Relaxed structures from a DFT study of NF3 adsorbed on bare Mo(110)

They can include metastable forms and reference structures, such as a clean host or a free molecule. Learned potentials proposed many of the starting structures, and made any amorphous part.

A slab (F3Mo64N), relaxed in r2SCAN+rVV10 with the first 32 atoms held:
68
Lattice="10.8912 0 0 -3.6304 10.2683 0 0 0 24" pbc="T T F"
Mo 0.908 1.284 5
Mo 3.63 1.284 5
Mo 6.353 1.284 5
Mo 9.076 1.284 5
Mo 0 3.851 5
Mo 2.723 3.851 5
Mo 5.446 3.851 5
Mo 8.168 3.851 5
Mo -0.908 6.418 5
Mo 1.815 6.418 5
Mo 4.538 6.418 5
Mo 7.261 6.418 5
Mo -1.815 8.985 5
Mo 0.908 8.985 5
Mo 3.63 8.985 5
Mo 6.353 8.985 5
Mo 0 0 7.223
Mo 2.723 0 7.223
Mo 5.446 0 7.223
Mo 8.168 0 7.223
Mo -0.908 2.567 7.223
Mo 1.815 2.567 7.223
Mo 4.538 2.567 7.223
Mo 7.261 2.567 7.223
Mo -1.815 5.134 7.223
Mo 0.908 5.134 7.223
Mo 3.63 5.134 7.223
Mo 6.353 5.134 7.223
Mo -2.723 7.701 7.223
Mo 0 7.701 7.223
Mo 2.723 7.701 7.223
Mo 5.446 7.701 7.223
Mo 3.629 1.283 9.45
Mo 1.814 6.415 9.45
Mo 3.634 8.988 9.448
Mo 0.906 1.284 9.456
Mo 6.35 1.286 9.456
Mo 9.074 1.281 9.46
Mo 2.726 3.849 9.455
Mo 0.001 3.853 9.459
Mo 5.446 3.851 9.45
Mo 8.17 3.85 9.458
Mo -0.911 6.42 9.457
Mo 4.529 6.424 9.459
Mo 7.261 6.417 9.45
Mo -1.815 8.985 9.451
Mo 0.917 8.977 9.462
Mo 6.356 8.983 9.455
Mo 0.003 -0.001 11.588
Mo 2.719 0.004 11.586
Mo 5.437 0.02 11.572
Mo 8.175 0.006 11.579
Mo 1.816 2.562 11.589
Mo 4.536 2.569 11.59
Mo 7.261 2.57 11.588
Mo 9.981 2.567 11.593
Mo 0.902 5.121 11.575
Mo 3.637 5.119 11.58
Mo 6.354 5.134 11.583
Mo 9.073 5.131 11.589
Mo -0.024 7.705 11.578
Mo 5.457 7.701 11.578
Mo 8.165 7.701 11.59
Mo 2.731 7.695 11.665
N 2.583 7.735 13.952
F 1.321 7.457 14.508
F 2.892 8.923 14.608
F 3.375 6.831 14.658

A slab (F3Mo64N), relaxed in r2SCAN+rVV10 with the first 32 atoms held:
68
Lattice="10.8912 0 0 -3.6304 10.2683 0 0 0 24" pbc="T T F"
Mo 0.908 1.284 5
Mo 3.63 1.284 5
Mo 6.353 1.284 5
Mo 9.076 1.284 5
Mo 0 3.851 5
Mo 2.723 3.851 5
Mo 5.446 3.851 5
Mo 8.168 3.851 5
Mo -0.908 6.418 5
Mo 1.815 6.418 5
Mo 4.538 6.418 5
Mo 7.261 6.418 5
Mo -1.815 8.985 5
Mo 0.908 8.985 5
Mo 3.63 8.985 5
Mo 6.353 8.985 5
Mo 0 0 7.223
Mo 2.723 0 7.223
Mo 5.446 0 7.223
Mo 8.168 0 7.223
Mo -0.908 2.567 7.223
Mo 1.815 2.567 7.223
Mo 4.538 2.567 7.223
Mo 7.261 2.567 7.223
Mo -1.815 5.134 7.223
Mo 0.908 5.134 7.223
Mo 3.63 5.134 7.223
Mo 6.353 5.134 7.223
Mo -2.723 7.701 7.223
Mo 0 7.701 7.223
Mo 2.723 7.701 7.223
Mo 5.446 7.701 7.223
Mo 3.628 1.279 9.447
Mo 5.448 3.853 9.45
Mo 0.904 1.285 9.456
Mo 6.344 1.29 9.459
Mo 9.076 1.283 9.45
Mo 2.732 3.844 9.462
Mo 8.171 3.848 9.455
Mo -0.001 3.852 9.45
Mo -0.909 6.418 9.456
Mo 1.815 6.417 9.451
Mo 4.534 6.42 9.458
Mo 7.259 6.415 9.459
Mo -1.814 8.987 9.46
Mo 0.91 8.983 9.455
Mo 3.631 8.985 9.45
Mo 6.354 8.984 9.457
Mo 10.888 -0.001 11.588
Mo 1.793 2.568 11.572
Mo 7.277 2.566 11.58
Mo 9.981 2.568 11.59
Mo -1.811 5.135 11.589
Mo 0.902 5.136 11.585
Mo 6.363 5.144 11.574
Mo 3.619 5.155 11.579
Mo -2.724 7.703 11.593
Mo 0.002 7.698 11.588
Mo 2.722 7.705 11.59
Mo 5.447 7.705 11.589
Mo -0.912 10.26 11.58
Mo 1.819 10.257 11.578
Mo 4.538 10.267 11.584
Mo 4.545 2.561 11.665
N 4.46 2.691 13.952
F 4.254 3.969 14.505
F 3.474 1.967 14.614
F 5.596 2.292 14.655

A slab (F3Mo64N), relaxed in r2SCAN+rVV10 with the first 32 atoms held:
68
Lattice="10.8912 0 0 -3.6304 10.2683 0 0 0 24" pbc="T T F"
Mo 0.908 1.284 5
Mo 3.63 1.284 5
Mo 6.353 1.284 5
Mo 9.076 1.284 5
Mo 0 3.851 5
Mo 2.723 3.851 5
Mo 5.446 3.851 5
Mo 8.168 3.851 5
Mo -0.908 6.418 5
Mo 1.815 6.418 5
Mo 4.538 6.418 5
Mo 7.261 6.418 5
Mo -1.815 8.985 5
Mo 0.908 8.985 5
Mo 3.63 8.985 5
Mo 6.353 8.985 5
Mo 0 0 7.223
Mo 2.723 0 7.223
Mo 5.446 0 7.223
Mo 8.168 0 7.223
Mo -0.908 2.567 7.223
Mo 1.815 2.567 7.223
Mo 4.538 2.567 7.223
Mo 7.261 2.567 7.223
Mo -1.815 5.134 7.223
Mo 0.908 5.134 7.223
Mo 3.63 5.134 7.223
Mo 6.353 5.134 7.223
Mo -2.723 7.701 7.223
Mo 0 7.701 7.223
Mo 2.723 7.701 7.223
Mo 5.446 7.701 7.223
Mo 0.909 1.285 9.456
Mo 3.632 1.285 9.457
Mo 6.354 1.283 9.453
Mo 9.077 1.283 9.454
Mo -0.001 3.851 9.453
Mo 2.723 3.852 9.456
Mo 5.446 3.851 9.454
Mo 8.169 3.85 9.453
Mo -0.908 6.418 9.454
Mo 1.815 6.418 9.454
Mo 4.537 6.417 9.456
Mo 7.26 6.416 9.457
Mo -1.815 8.985 9.456
Mo 0.907 8.985 9.454
Mo 3.63 8.985 9.453
Mo 6.352 8.983 9.456
Mo 0.001 0 11.589
Mo 8.168 0.001 11.587
Mo -0.908 2.567 11.587
Mo 1.811 2.565 11.584
Mo 4.54 2.562 11.584
Mo 7.264 2.565 11.582
Mo -1.812 5.134 11.586
Mo 0.903 5.134 11.584
Mo 3.626 5.137 11.592
Mo 6.358 5.134 11.584
Mo -2.721 7.702 11.589
Mo 0 7.701 11.587
Mo 2.721 7.705 11.584
Mo 5.446 7.706 11.584
Mo -0.908 10.267 11.589
Mo 1.816 10.266 11.586
F 3.732 5.067 14.72
F 4.621 3.128 14.992
F 5.857 4.88 14.987
N 4.67 4.407 15.51

A slab (F3Mo64N), relaxed in r2SCAN+rVV10 with the first 32 atoms held:
68
Lattice="10.8912 0 0 -3.6304 10.2683 0 0 0 24" pbc="T T F"
Mo 0.908 1.284 5
Mo 3.63 1.284 5
Mo 6.353 1.284 5
Mo 9.076 1.284 5
Mo 0 3.851 5
Mo 2.723 3.851 5
Mo 5.446 3.851 5
Mo 8.168 3.851 5
Mo -0.908 6.418 5
Mo 1.815 6.418 5
Mo 4.538 6.418 5
Mo 7.261 6.418 5
Mo -1.815 8.985 5
Mo 0.908 8.985 5
Mo 3.63 8.985 5
Mo 6.353 8.985 5
Mo 0 0 7.223
Mo 2.723 0 7.223
Mo 5.446 0 7.223
Mo 8.168 0 7.223
Mo -0.908 2.567 7.223
Mo 1.815 2.567 7.223
Mo 4.538 2.567 7.223
Mo 7.261 2.567 7.223
Mo -1.815 5.134 7.223
Mo 0.908 5.134 7.223
Mo 3.63 5.134 7.223
Mo 6.353 5.134 7.223
Mo -2.723 7.701 7.223
Mo 0 7.701 7.223
Mo 2.723 7.701 7.223
Mo 5.446 7.701 7.223
Mo 0.908 1.276 9.428
Mo 6.376 1.275 9.446
Mo 0.007 3.833 9.441
Mo 5.45 3.844 9.431
Mo -0.912 6.408 9.446
Mo 4.557 6.411 9.442
Mo 7.266 6.422 9.445
Mo 6.35 8.992 9.449
Mo 3.63 1.265 9.455
Mo 9.09 1.279 9.456
Mo 2.709 3.848 9.468
Mo 8.178 3.857 9.457
Mo 1.815 6.406 9.478
Mo -1.811 8.994 9.456
Mo 0.913 8.988 9.503
Mo 3.637 8.995 9.467
Mo 7.297 2.598 11.548
Mo 10.887 0.007 11.579
Mo 2.666 0.084 11.616
Mo 1.871 2.541 11.621
Mo 4.653 2.506 11.56
Mo -0.901 2.564 11.567
Mo 3.767 5.047 11.615
Mo -1.78 5.142 11.569
Mo 6.332 5.133 11.597
Mo 2.765 7.551 11.618
Mo 5.474 7.682 11.588
Mo 8.135 7.701 11.581
Mo 5.47 0.092 11.701
Mo 0.849 5.194 11.695
Mo -0.087 7.74 11.676
Mo 4.55 10.185 11.652
N 1.326 6.826 12.729
F 2.228 4.223 13.047
F 0.298 9.488 13.083
F 3.193 10.082 13.287

A slab (F3Mo64N), relaxed in rev-vdW-DF2 with the first 32 atoms held:
68
Lattice="10.9054 0 0 -3.6351 10.2817 0 0 0 24.0312" pbc="T T F"
Mo 0.909 1.286 5.007
Mo 3.635 1.286 5.007
Mo 6.361 1.286 5.007
Mo 9.088 1.286 5.007
Mo 0 3.856 5.007
Mo 2.727 3.856 5.007
Mo 5.453 3.856 5.007
Mo 8.179 3.856 5.007
Mo -0.909 6.426 5.007
Mo 1.817 6.426 5.007
Mo 4.544 6.426 5.007
Mo 7.27 6.426 5.007
Mo -1.817 8.997 5.007
Mo 0.909 8.997 5.007
Mo 3.635 8.997 5.007
Mo 6.361 8.997 5.007
Mo 0 0 7.232
Mo 2.727 0 7.232
Mo 5.453 0 7.232
Mo 8.179 0 7.232
Mo -0.909 2.57 7.232
Mo 1.817 2.57 7.232
Mo 4.544 2.57 7.232
Mo 7.27 2.57 7.232
Mo -1.817 5.141 7.232
Mo 0.909 5.141 7.232
Mo 3.635 5.141 7.232
Mo 6.361 5.141 7.232
Mo -2.727 7.711 7.232
Mo 0 7.711 7.232
Mo 2.727 7.711 7.232
Mo 5.453 7.711 7.232
Mo 2.715 3.854 9.435
Mo -0.908 6.422 9.442
Mo 0.902 1.272 9.462
Mo 3.63 1.289 9.451
Mo 6.371 1.291 9.486
Mo 9.078 1.307 9.453
Mo -0.005 3.854 9.469
Mo 5.43 3.881 9.468
Mo 8.172 3.866 9.451
Mo 1.802 6.427 9.473
Mo 4.525 6.424 9.477
Mo 7.278 6.422 9.451
Mo -1.784 8.974 9.474
Mo 0.905 8.994 9.468
Mo 3.634 9.014 9.482
Mo 6.364 8.996 9.465
Mo 2.766 0.017 11.589
Mo 10.889 0.01 11.57
Mo 5.343 0.115 11.602
Mo 1.786 2.561 11.578
Mo 4.447 2.643 11.567
Mo 7.244 2.582 11.645
Mo 9.987 2.568 11.586
Mo 0.887 5.146 11.557
Mo 6.38 5.101 11.584
Mo 9.061 5.115 11.582
Mo -2.687 7.694 11.579
Mo 5.554 7.657 11.62
Mo 2.734 7.779 11.63
Mo 4.592 10.243 11.703
Mo 3.611 5.128 11.823
Mo 0.001 7.693 11.834
N 4.169 8.571 12.709
F 6.88 0.913 13.107
F 3.589 5.303 13.717
F 0.036 7.739 13.739

A slab (F3Mo64N), relaxed in vdW-DF2 with the first 32 atoms held:
68
Lattice="11.1831 0 0 -3.7277 10.5435 0 0 0 24.6432" pbc="T T F"
Mo 0.932 1.318 5.134
Mo 3.727 1.318 5.134
Mo 6.523 1.318 5.134
Mo 9.319 1.318 5.134
Mo 0 3.954 5.134
Mo 2.796 3.954 5.134
Mo 5.592 3.954 5.134
Mo 8.387 3.954 5.134
Mo -0.932 6.59 5.134
Mo 1.864 6.59 5.134
Mo 4.66 6.59 5.134
Mo 7.456 6.59 5.134
Mo -1.864 9.226 5.134
Mo 0.932 9.226 5.134
Mo 3.727 9.226 5.134
Mo 6.523 9.226 5.134
Mo 0 0 7.417
Mo 2.796 0 7.417
Mo 5.592 0 7.417
Mo 8.387 0 7.417
Mo -0.932 2.636 7.417
Mo 1.864 2.636 7.417
Mo 4.66 2.636 7.417
Mo 7.456 2.636 7.417
Mo -1.864 5.272 7.417
Mo 0.932 5.272 7.417
Mo 3.727 5.272 7.417
Mo 6.523 5.272 7.417
Mo -2.796 7.907 7.417
Mo 0 7.907 7.417
Mo 2.796 7.907 7.417
Mo 5.592 7.907 7.417
Mo 0.944 1.314 9.695
Mo 3.721 1.324 9.692
Mo 6.519 1.319 9.709
Mo 9.345 1.317 9.695
Mo 0.001 3.949 9.712
Mo 8.375 3.941 9.707
Mo 2.791 3.953 9.683
Mo 5.553 3.981 9.721
Mo -0.931 6.575 9.673
Mo 1.871 6.577 9.719
Mo 4.66 6.585 9.715
Mo 7.462 6.585 9.691
Mo -1.828 9.21 9.715
Mo 0.934 9.205 9.729
Mo 3.748 9.23 9.724
Mo 6.524 9.239 9.735
Mo 2.74 0.009 11.882
Mo 5.483 0.091 11.918
Mo -0.929 2.63 11.883
Mo 1.848 2.601 11.876
Mo 7.478 2.614 11.865
Mo 4.629 2.664 11.877
Mo 9.321 5.238 11.873
Mo 0.947 5.254 11.85
Mo 6.524 5.326 11.883
Mo -2.678 7.833 11.862
Mo 5.752 7.821 11.902
Mo 2.874 7.936 11.93
Mo -3.705 10.529 11.948
Mo 8.317 0.056 12.006
Mo 3.695 5.27 12.161
Mo -0.016 7.871 12.15
N 3.115 9.604 12.995
F 5.98 9.596 13.421
F 3.767 5.286 14.102
F 0.181 7.922 14.079

A slab (F3Mo64N), relaxed in rev-vdW-DF2 with the first 32 atoms held:
68
Lattice="10.9054 0 0 -3.6351 10.2817 0 0 0 24.0312" pbc="T T F"
Mo 0.909 1.286 5.007
Mo 3.635 1.286 5.007
Mo 6.361 1.286 5.007
Mo 9.088 1.286 5.007
Mo 0 3.856 5.007
Mo 2.727 3.856 5.007
Mo 5.453 3.856 5.007
Mo 8.179 3.856 5.007
Mo -0.909 6.426 5.007
Mo 1.817 6.426 5.007
Mo 4.544 6.426 5.007
Mo 7.27 6.426 5.007
Mo -1.817 8.997 5.007
Mo 0.909 8.997 5.007
Mo 3.635 8.997 5.007
Mo 6.361 8.997 5.007
Mo 0 0 7.232
Mo 2.727 0 7.232
Mo 5.453 0 7.232
Mo 8.179 0 7.232
Mo -0.909 2.57 7.232
Mo 1.817 2.57 7.232
Mo 4.544 2.57 7.232
Mo 7.27 2.57 7.232
Mo -1.817 5.141 7.232
Mo 0.909 5.141 7.232
Mo 3.635 5.141 7.232
Mo 6.361 5.141 7.232
Mo -2.727 7.711 7.232
Mo 0 7.711 7.232
Mo 2.727 7.711 7.232
Mo 5.453 7.711 7.232
Mo 0.892 1.26 9.425
Mo 2.723 3.851 9.441
Mo 4.564 6.454 9.419
Mo 3.644 9.002 9.448
Mo 3.621 1.285 9.49
Mo 6.332 1.304 9.506
Mo 9.082 1.279 9.453
Mo 0.001 3.838 9.459
Mo 5.45 3.87 9.485
Mo 8.171 3.856 9.483
Mo -0.887 6.416 9.493
Mo 1.827 6.426 9.488
Mo 7.275 6.432 9.469
Mo -1.825 8.992 9.456
Mo 0.91 8.996 9.494
Mo 6.364 8.996 9.466
Mo 0.023 0.001 11.577
Mo 2.699 0.015 11.625
Mo 8.152 0.018 11.604
Mo 7.333 2.527 11.623
Mo 1.751 2.579 11.619
Mo 9.972 2.585 11.598
Mo -1.793 5.135 11.586
Mo 3.667 5.171 11.611
Mo 6.328 5.157 11.631
Mo -2.704 7.692 11.608
Mo -0.076 7.74 11.613
Mo 2.752 7.707 11.635
Mo 5.428 7.692 11.577
Mo 1.883 10.253 11.606
Mo 4.449 2.621 11.739
Mo 0.929 5.102 11.712
N 2.714 3.885 12.726
F 4.3 0.833 13.134
F 6.126 3.401 13.139
F 1.176 6.891 13.124

A slab (F3Mo64N), relaxed in vdW-DF2 with the first 32 atoms held:
68
Lattice="11.1831 0 0 -3.7277 10.5435 0 0 0 24.6432" pbc="T T F"
Mo 0.932 1.318 5.134
Mo 3.727 1.318 5.134
Mo 6.523 1.318 5.134
Mo 9.319 1.318 5.134
Mo 0 3.954 5.134
Mo 2.796 3.954 5.134
Mo 5.592 3.954 5.134
Mo 8.387 3.954 5.134
Mo -0.932 6.59 5.134
Mo 1.864 6.59 5.134
Mo 4.66 6.59 5.134
Mo 7.456 6.59 5.134
Mo -1.864 9.226 5.134
Mo 0.932 9.226 5.134
Mo 3.727 9.226 5.134
Mo 6.523 9.226 5.134
Mo 0 0 7.417
Mo 2.796 0 7.417
Mo 5.592 0 7.417
Mo 8.387 0 7.417
Mo -0.932 2.636 7.417
Mo 1.864 2.636 7.417
Mo 4.66 2.636 7.417
Mo 7.456 2.636 7.417
Mo -1.864 5.272 7.417
Mo 0.932 5.272 7.417
Mo 3.727 5.272 7.417
Mo 6.523 5.272 7.417
Mo -2.796 7.907 7.417
Mo 0 7.907 7.417
Mo 2.796 7.907 7.417
Mo 5.592 7.907 7.417
Mo 0.915 1.294 9.666
Mo 3.712 1.321 9.74
Mo 9.317 1.309 9.692
Mo 0.002 3.934 9.702
Mo 2.791 3.951 9.685
Mo 5.587 3.97 9.733
Mo 8.377 3.953 9.729
Mo -0.912 6.583 9.738
Mo 1.876 6.588 9.736
Mo 4.678 6.617 9.66
Mo 7.456 6.596 9.716
Mo -1.874 9.225 9.696
Mo 0.933 9.226 9.745
Mo 3.741 9.226 9.689
Mo 6.527 9.225 9.708
Mo 6.495 1.335 9.755
Mo 0.037 0.002 11.873
Mo 2.74 0.019 11.924
Mo 8.357 0.024 11.902
Mo 7.549 2.578 11.924
Mo 10.232 2.648 11.891
Mo 1.803 2.66 11.931
Mo -1.834 5.267 11.883
Mo 3.751 5.287 11.927
Mo 6.471 5.309 11.929
Mo -2.768 7.887 11.908
Mo -0.108 7.949 11.911
Mo 2.85 7.899 11.932
Mo 5.56 7.882 11.875
Mo 1.957 10.502 11.902
Mo 4.567 2.674 12.027
Mo 0.905 5.233 12.009
N 2.75 4.009 13.046
F 4.433 0.839 13.449
F 1.197 7.087 13.433
F 6.316 3.489 13.454
